Relaxed structures: Pm-3m LaZn(110) on P-62m Pd2Ge(10-10)

6 cells of LaZn(110) on 5 of Pd2Ge(10-10), with [001] along [1-213]; the film is strained by +1.4% and −3.3% in the plane and +0.7% along its normal. The learned potential PET-MAD placed the film on the substrate, for up to three pairs of terminations. DFT then relaxed up to 6 Å on each side of the interface, with the rest of the substrate held and the rest of the film rigid, and the same atoms of each slab alone.

The interface (30 Ge, 30 La, 60 Pd and 30 Zn atoms), relaxed in r2SCAN+rVV10:
150
Lattice="3.4846 6.6682 0 -13.9385 6.6682 0 0 0 35.84" pbc="T T F"
Ge 0 0.129 6.639
Ge -10.454 6.798 6.639
Ge -6.969 6.798 6.639
Ge -3.484 6.798 6.639
Ge 0 6.798 6.639
Pd -8.712 5.047 6.731
Pd -5.228 5.047 6.731
Pd -1.743 5.047 6.731
Pd 1.742 5.047 6.731
Pd -8.712 11.715 6.731
Pd -3.484 2.725 6.984
Pd 0 2.725 6.984
Pd -10.454 9.393 6.984
Pd -6.969 9.393 6.984
Pd -3.484 9.393 6.984
Pd -1.743 0.9 8.209
Pd -12.197 7.568 8.209
Pd -8.713 7.569 8.209
Pd -5.228 7.568 8.209
Pd -1.743 7.569 8.209
Ge -5.227 3.393 8.595
Ge -1.743 3.393 8.595
Ge 1.742 3.393 8.595
Ge -8.712 10.061 8.595
Ge -5.227 10.061 8.595
Pd -10.455 5.433 8.989
Pd -6.97 5.433 8.989
Pd -3.485 5.433 8.989
Pd -0.001 5.433 8.989
Pd -10.455 12.101 8.989
Pd -3.486 1.993 10.199
Pd -0.001 1.993 10.199
Pd -10.455 8.662 10.199
Pd -6.97 8.662 10.199
Pd -3.486 8.662 10.199
Ge -12.197 6.673 10.524
Ge -8.712 6.673 10.524
Ge -5.228 6.673 10.524
Ge -1.743 6.673 10.524
Ge 1.742 6.673 10.524
Pd -8.712 4.216 10.903
Pd -5.228 4.216 10.903
Pd -1.743 4.216 10.903
Pd 1.742 4.216 10.903
Pd -8.712 10.884 10.903
Pd -1.674 1.55 12.443
Ge -3.48 3.288 12.378
Pd -6.928 5.941 12.4
Pd -3.518 5.995 12.354
Pd -12.304 8.189 12.442
Ge -10.467 9.883 12.403
Pd -10.46 12.565 12.377
Ge 0.017 3.404 12.515
Pd -10.479 5.977 12.481
Pd 0.045 5.951 12.505
Pd -8.651 8.212 12.451
Pd -5.267 8.25 12.493
Pd -1.761 8.179 12.47
Ge -3.465 9.954 12.451
Ge -7 10.089 12.512
Pd -5.165 4.232 13.93
Pd -1.84 4.273 13.944
Pd -8.624 4.235 13.964
Pd 1.902 4.18 14.051
Pd -8.911 10.841 14.094
Ge 1.869 6.621 14.344
Ge -12.491 6.614 14.412
Ge -8.512 6.662 14.363
Ge -5.292 6.708 14.403
Ge -1.664 6.669 14.453
Pd -3.471 1.975 14.597
Pd -10.554 8.286 14.6
Pd -0.01 2.141 14.747
Pd -3.417 8.593 14.846
Pd -7.031 8.886 14.778
Pd -10.436 5.533 15.761
Pd 0.014 4.994 16.042
Pd -3.529 5.584 15.985
Pd -6.731 5.019 16.095
Ge -4.97 3.239 16.215
Ge -9.285 9.565 16.207
Ge -2.047 3.498 16.298
Ge -5.221 10.099 16.271
Pd -10.475 11.923 16.317
Ge -12.101 9.912 16.376
Pd -1.796 0.975 16.549
Pd -12.419 7.471 16.741
Pd -5.489 7.582 16.725
Pd -8.217 7.218 16.757
Pd -1.217 7.393 16.832
Zn -1.899 5.354 18.221
La -7.514 10.599 18.246
Zn -3.412 2.304 18.421
Zn -8.019 5.051 18.402
La -3.42 8.593 18.377
La -0.232 2.611 18.644
La 1.161 5.98 18.64
La -10.165 7.438 18.612
Zn -10.664 10.424 18.604
La -4.947 5.145 18.696
Zn -9.666 12.901 18.799
Zn -6.817 7.643 18.929
La -1.108 7.216 20.937
Zn -8.591 9.079 20.951
La -2.644 3.856 21.223
Zn -10.799 5.346 21.153
Zn -1.324 0.981 21.255
Zn -5.87 3.428 21.317
La -12.055 8.265 21.278
La -5.508 9.462 21.294
Zn 0.431 4.455 21.436
La -7.643 6.098 21.378
Zn -4.314 6.608 21.385
La -10.358 11.543 21.394
Zn -3.646 2.189 23.954
La -0.452 2.745 23.954
Zn -8.293 4.412 23.954
La -5.098 4.968 23.954
Zn -1.904 5.524 23.954
La 1.29 6.079 23.954
Zn -12.939 6.635 23.954
La -9.745 7.191 23.954
Zn -6.55 7.746 23.954
La -3.356 8.302 23.954
Zn -11.197 9.969 23.954
La -8.002 10.525 23.954
La -2.781 3.836 26.502
La -7.427 6.058 26.502
La -1.039 7.17 26.502
La -12.073 8.281 26.502
La -5.685 9.392 26.502
La -10.331 11.615 26.502
Zn -1.315 1.073 26.777
Zn -5.961 3.296 26.777
Zn 0.427 4.407 26.777
Zn -10.608 5.518 26.777
Zn -4.219 6.63 26.777
Zn -8.865 8.852 26.777
Zn -3.623 2.179 29.07
Zn -8.269 4.402 29.07
Zn -1.881 5.513 29.07
Zn -12.915 6.625 29.07
Zn -6.527 7.736 29.07
Zn -11.173 9.959 29.07
La -0.432 2.739 29.299
La -5.078 4.962 29.299
La 1.311 6.073 29.299
La -9.724 7.185 29.299
La -3.336 8.296 29.299
La -7.982 10.519 29.299

The strained slab of Pm-3m LaZn(110) alone (30 La and 30 Zn atoms), relaxed in r2SCAN+rVV10:
60
Lattice="3.4846 6.6682 0 -13.9385 6.6682 0 0 0 24" pbc="T T F"
La -5.091 4.93 6.587
La 1.19 6.062 6.638
La -0.37 2.684 6.721
La -9.833 7.182 6.721
La -7.898 10.469 6.653
La -3.357 8.267 6.751
Zn -3.578 2.249 7.012
Zn -8.208 4.491 6.952
Zn -1.979 5.381 6.957
Zn -13.078 6.404 6.969
Zn -6.623 7.602 7.006
Zn -11.06 10.129 6.972
Zn -1.392 0.975 9.148
Zn -5.872 3.409 9.156
Zn 0.46 4.454 9.194
Zn -10.669 5.432 9.204
Zn -4.338 6.462 9.157
Zn -8.834 8.888 9.157
La -12.079 8.273 9.418
La -5.603 9.362 9.446
La -2.691 3.8 9.532
La -7.517 6.069 9.528
La -1.133 7.178 9.451
La -10.33 11.607 9.556
Zn -3.663 2.163 12.024
La -0.469 2.718 12.024
Zn -8.309 4.385 12.024
La -5.115 4.941 12.024
Zn -1.921 5.497 12.024
La 1.273 6.052 12.024
Zn -12.956 6.608 12.024
La -9.761 7.164 12.024
Zn -6.567 7.719 12.024
La -3.373 8.275 12.024
Zn -11.213 9.942 12.024
La -8.019 10.498 12.024
La -2.798 3.809 14.572
La -7.444 6.031 14.572
La -1.055 7.143 14.572
La -12.09 8.254 14.572
La -5.701 9.365 14.572
La -10.348 11.588 14.572
Zn -1.332 1.046 14.847
Zn -5.978 3.269 14.847
Zn 0.41 4.38 14.847
Zn -10.624 5.491 14.847
Zn -4.236 6.603 14.847
Zn -8.882 8.825 14.847
Zn -3.64 2.152 17.14
Zn -8.286 4.375 17.14
Zn -1.897 5.486 17.14
Zn -12.932 6.598 17.14
Zn -6.544 7.709 17.14
Zn -11.19 9.932 17.14
La -0.448 2.712 17.369
La -5.095 4.935 17.369
La 1.294 6.046 17.369
La -9.741 7.158 17.369
La -3.352 8.269 17.369
La -7.998 10.492 17.369

The interface (30 Ge, 30 La, 60 Pd and 30 Zn atoms), relaxed in r2SCAN+rVV10:
150
Lattice="3.4846 6.6682 0 -13.9385 6.6682 0 0 0 35.84" pbc="T T F"
Pd -3.489 1.723 6.601
Pd -0.004 1.723 6.601
Pd -10.458 8.391 6.601
Pd -6.974 8.391 6.601
Pd -3.489 8.391 6.601
Ge -12.199 6.642 6.793
Ge -8.714 6.642 6.793
Ge -5.23 6.642 6.793
Ge -1.745 6.642 6.793
Ge 1.74 6.642 6.793
Pd -8.715 4.176 7.052
Pd -5.23 4.176 7.052
Pd -1.746 4.176 7.052
Pd 1.739 4.176 7.052
Pd -8.715 10.845 7.052
Ge -6.972 3.365 8.59
Ge -3.487 3.365 8.59
Ge -0.003 3.364 8.59
Pd -10.456 5.938 8.615
Pd -6.971 5.938 8.615
Pd -3.487 5.938 8.615
Pd -0.002 5.938 8.615
Ge -10.457 10.033 8.59
Ge -6.972 10.033 8.59
Pd -10.456 12.606 8.615
Pd -1.746 1.589 8.763
Pd -12.2 8.257 8.763
Pd -8.715 8.257 8.763
Pd -5.23 8.257 8.763
Pd -1.746 8.257 8.763
Pd -8.714 4.229 10.181
Pd -5.23 4.229 10.181
Pd -1.745 4.229 10.181
Pd 1.74 4.229 10.181
Pd -8.714 10.897 10.181
Ge -12.194 6.655 10.596
Ge -8.709 6.655 10.596
Ge -5.225 6.655 10.596
Ge -1.74 6.655 10.596
Ge 1.745 6.655 10.596
Pd -3.485 2.068 10.966
Pd -0.001 2.068 10.966
Pd -10.455 8.736 10.966
Pd -6.97 8.736 10.966
Pd -3.485 8.736 10.966
Pd -6.977 5.435 11.994
Pd -10.421 5.375 12.114
Pd 0.011 5.404 12.121
Pd -10.495 12.103 12.081
Pd -3.484 5.351 12.169
Ge -5.214 3.293 12.454
Ge 1.713 3.319 12.469
Ge -1.709 3.373 12.533
Ge -8.694 9.986 12.468
Ge -5.215 10.01 12.497
Pd -1.72 0.94 12.915
Pd -1.746 7.528 12.899
Pd -12.27 7.553 12.917
Pd -5.318 7.551 12.905
Pd -8.544 7.569 12.956
Pd -5.424 4.912 14.261
Ge -10.374 6.575 14.281
Pd -10.449 9.24 14.28
Pd -3.548 9.182 14.348
Pd -8.811 11.599 14.293
Pd -3.517 2.681 14.37
Pd 1.741 4.867 14.354
Pd -8.457 4.989 14.36
Ge -3.558 6.606 14.421
Ge 0.058 6.688 14.439
Pd -1.649 4.913 14.465
Pd -6.879 9.395 14.509
Ge -0.086 0.1 14.576
Pd -0.023 2.561 14.671
Ge -6.83 6.94 14.808
Pd -11.948 7.377 16.026
Pd -1.727 7.488 15.966
Ge -5.448 3.26 16.14
Pd -8.898 7.497 16.129
Ge -12.034 9.87 16.234
Pd 1.388 7.644 16.319
Ge -8.938 10.026 16.283
Ge -5.063 10.11 16.313
Pd -6.99 11.673 16.447
Ge -1.706 3.436 16.525
Pd -3.648 5.023 16.456
Pd -4.768 7.606 16.583
Pd -10.521 11.95 16.581
Pd -6.805 5.341 16.722
Pd 0.235 5.051 16.816
Zn -10.428 8.095 18.116
La 0.224 1.196 18.258
La -7.049 8.704 18.344
Zn -3.668 9.483 18.384
Zn -8.559 11.739 18.46
Zn -5.32 5.914 18.611
La -2.317 6.576 18.551
Zn 0.782 6.773 18.641
La -3.931 2.971 18.716
La -8.822 5.515 18.846
Zn -0.796 3.962 19.034
La -11.522 10.898 19.128
La -4.609 7.834 21.042
La -10.934 6.601 21.095
Zn -3.072 5.04 21.234
La -9.361 9.914 21.225
La -1.949 2.121 21.308
Zn 1.105 2.402 21.281
La -6.345 4.38 21.264
Zn -10.54 13.001 21.262
La 0.156 5.481 21.423
Zn -7.683 7.289 21.357
Zn -6.269 10.355 21.374
Zn -1.532 8.115 21.457
La -4.053 3.236 23.981
Zn -0.858 3.792 23.981
La -8.699 5.459 23.981
Zn -5.504 6.015 23.981
La -2.31 6.571 23.981
Zn 0.884 7.126 23.981
La -13.345 7.682 23.981
Zn -10.151 8.238 23.981
La -6.956 8.793 23.981
Zn -3.762 9.349 23.981
La -11.603 11.016 23.981
Zn -8.408 11.572 23.981
La -1.735 2.104 26.528
La -6.381 4.327 26.528
La 0.007 5.438 26.528
La -11.027 6.55 26.528
La -4.639 7.661 26.528
La -9.285 9.884 26.528
Zn -3.173 4.898 26.804
Zn -7.819 7.121 26.804
Zn -1.431 8.232 26.804
Zn -12.466 9.344 26.804
Zn -6.077 10.455 26.804
Zn -10.723 12.678 26.804
Zn -0.835 3.782 29.097
Zn -5.481 6.005 29.097
Zn 0.908 7.116 29.097
Zn -10.127 8.227 29.097
Zn -3.739 9.339 29.097
Zn -8.385 11.562 29.097
La -4.032 3.23 29.325
La -8.678 5.453 29.325
La -2.29 6.564 29.325
La -13.324 7.676 29.325
La -6.936 8.787 29.325
La -11.582 11.01 29.325

The interface (30 Ge, 30 La, 60 Pd and 30 Zn atoms), relaxed in r2SCAN+rVV10:
150
Lattice="3.4846 6.6682 0 -13.9385 6.6682 0 0 0 36" pbc="T T F"
Pd -1.746 0.9 6.577
Pd -12.2 7.569 6.577
Pd -8.715 7.569 6.577
Pd -5.231 7.569 6.577
Pd -1.746 7.568 6.577
Ge -5.229 3.347 6.947
Ge -1.744 3.347 6.947
Ge 1.74 3.347 6.947
Ge -8.714 10.015 6.947
Ge -5.229 10.015 6.947
Pd -10.459 5.309 7.325
Pd -6.974 5.309 7.325
Pd -3.489 5.309 7.325
Pd -0.005 5.309 7.325
Pd -10.459 11.977 7.325
Pd -3.486 2.091 8.472
Pd -0.001 2.091 8.472
Pd -10.455 8.759 8.472
Pd -6.97 8.759 8.472
Pd -3.486 8.759 8.472
Ge -12.199 6.678 8.781
Ge -8.714 6.678 8.781
Ge -5.229 6.678 8.781
Ge -1.745 6.678 8.781
Ge 1.74 6.678 8.781
Pd -8.714 4.237 9.264
Pd -5.229 4.237 9.264
Pd -1.744 4.237 9.264
Pd 1.74 4.237 9.264
Pd -8.714 10.905 9.264
Pd -1.744 1.548 10.724
Pd -12.198 8.216 10.724
Pd -8.713 8.216 10.724
Pd -5.228 8.216 10.724
Pd -1.744 8.216 10.724
Ge -3.485 3.329 10.764
Ge -0.001 3.329 10.764
Pd -10.455 5.981 10.773
Pd -6.97 5.981 10.773
Pd -3.485 5.981 10.773
Pd -0.001 5.981 10.773
Ge -10.455 9.997 10.764
Ge -6.97 9.997 10.764
Ge -3.485 9.997 10.764
Pd -10.455 12.649 10.773
Pd -8.721 4.231 12.322
Pd -5.205 4.238 12.317
Pd -1.775 4.233 12.33
Pd 1.745 4.222 12.296
Pd -8.723 10.892 12.283
Ge 1.788 6.676 12.632
Ge -12.227 6.656 12.721
Ge -8.744 6.677 12.654
Ge -5.107 6.678 12.711
Ge -1.763 6.669 12.664
Pd -3.459 8.687 12.947
Pd -3.493 1.952 13.016
Pd 0.048 2.022 12.961
Pd -6.915 8.595 13.019
Pd -10.561 8.653 13.027
Pd 0.054 5.516 14.178
Pd -6.92 5.558 14.221
Pd -10.488 5.351 14.264
Pd -10.575 11.937 14.329
Pd -3.547 5.194 14.449
Ge -8.916 10.038 14.526
Ge 1.611 3.287 14.642
Ge -5.434 3.406 14.644
Ge -1.48 3.422 14.621
Ge -4.905 10.047 14.603
Pd -1.577 0.956 14.907
Pd -1.876 7.507 14.96
Pd -8.806 7.578 14.95
Pd -12.375 7.511 15.089
Pd -4.974 7.612 15.05
Pd -6.938 9.494 15.906
Pd -3.48 2.723 16.003
Ge 0.11 6.896 16.402
Ge -6.92 6.985 16.42
Pd -10.567 9.236 16.423
Ge -10.441 6.596 16.545
Pd 1.471 4.742 16.633
Pd -8.574 4.917 16.552
Pd -1.524 4.981 16.561
Ge 3.309 6.488 16.64
Pd -8.785 11.512 16.565
Pd -5.493 4.965 16.757
Ge -3.505 6.498 16.781
Pd -3.121 9.105 16.789
Pd -0.514 2.404 17.081
Zn -8.568 9.22 18.025
La -5.456 9.039 18.438
La -3.038 3.545 18.636
Zn 1.759 7.241 18.605
La -12.193 8.02 18.635
Zn 0.073 4.333 18.713
Zn -7.348 11.669 18.687
Zn -6.13 3.65 18.959
La -1.481 7.187 18.958
La -8.038 6.245 19.104
La -10.572 11.23 19.113
Zn -4.724 6.084 19.181
La -0.702 2.365 21.129
La -8.39 10.162 21.265
Zn -2.401 5.042 21.411
Zn -5.225 10.562 21.379
La 0.87 5.829 21.505
La -10.069 6.787 21.527
Zn -6.492 7.742 21.453
La -3.436 8.005 21.539
Zn -3.823 2.196 21.57
Zn -13.169 6.393 21.614
Zn -11.598 9.584 21.607
La -5.602 4.77 21.711
Zn -1.604 0.845 24.182
Zn -6.25 3.067 24.182
La -3.056 3.623 24.182
Zn 0.139 4.179 24.182
Zn -10.896 5.29 24.182
La -7.702 5.846 24.182
Zn -4.508 6.401 24.182
La -1.313 6.957 24.182
La -12.348 8.068 24.182
Zn -9.154 8.624 24.182
La -5.96 9.18 24.182
La -10.606 11.403 24.182
La -0.738 2.491 26.729
La -5.384 4.713 26.729
La 1.004 5.825 26.729
La -10.03 6.936 26.729
La -3.642 8.047 26.729
La -8.288 10.27 26.729
Zn -3.919 1.951 27.005
Zn -8.565 4.173 27.005
Zn -2.176 5.285 27.005
Zn -13.211 6.396 27.005
Zn -6.823 7.508 27.005
Zn -11.469 9.73 27.005
Zn -1.58 0.835 29.298
Zn -6.226 3.057 29.298
Zn 0.162 4.169 29.298
Zn -10.873 5.28 29.298
Zn -4.484 6.391 29.298
Zn -9.13 8.614 29.298
La -3.035 3.617 29.526
La -7.681 5.84 29.526
La -1.293 6.951 29.526
La -12.328 8.062 29.526
La -5.939 9.174 29.526
La -10.585 11.396 29.526
